Relaxed crystal structures

Sc6AsSe3 (P21/m), relaxed in r2SCAN:
{"group": "P2_1/m", "cell": {"a": 11.179, "b": 3.748, "c": 11.321, "beta": 114.77}, "sites": [["Sc", "2e", 0.035, 0.25, 0.368], ["Sc", "2e", 0.1037, 0.25, 0.9341], ["Sc", "2e", 0.2472, 0.25, 0.7411], ["Sc", "2e", 0.4605, 0.25, 0.0923], ["Sc", "2e", 0.5938, 0.25, 0.4498], ["Sc", "2e", 0.7269, 0.25, 0.7909], ["As", "2e", 0.7097, 0.25, 0.0651], ["Se", "2e", 0.0864, 0.25, 0.1624], ["Se", "2e", 0.4732, 0.25, 0.7263], ["Se", "2e", 0.8388, 0.25, 0.4516]]}

CuGa3As2Se2 (P-4m2), relaxed in r2SCAN:
{"group": "P-4m2", "cell": {"a": 3.976, "c": 11.282}, "sites": [["Cu", "1a", 0, 0, 0], ["Ga", "1d", 0, 0, 0.5], ["Ga", "2f", 0.5, 0.5, 0.2484], ["As", "2g", 0, 0.5, 0.3737], ["Se", "2g", 0, 0.5, 0.8801]]}

CdAlAsSe (R3m), relaxed in r2SCAN:
{"group": "R3m", "cell": {"a": 4.12, "c": 20.732}, "sites": [["Cd", "3a", 0, 0, 0], ["Al", "3a", 0, 0, 0.4937], ["As", "3a", 0, 0, 0.1254], ["Se", "3a", 0, 0, 0.6105]]}

CdAlAsSe (R3m), relaxed in LDA:
{"group": "R3m", "cell": {"a": 4.074, "c": 20.337}, "sites": [["Cd", "3a", 0, 0, 0], ["Al", "3a", 0, 0, 0.4939], ["As", "3a", 0, 0, 0.1257], ["Se", "3a", 0, 0, 0.6124]]}

ZnInAsSe (Pca21), relaxed in r2SCAN:
{"group": "Pca2_1", "cell": {"a": 7.189, "b": 8.333, "c": 6.833}, "sites": [["Zn", "4a", 0.0868, 0.1212, 0], ["In", "4a", 0.0843, 0.6245, -0.0042], ["Se", "4a", 0.0909, 0.1112, 0.3665], ["As", "4a", 0.071, 0.6421, 0.3773]]}
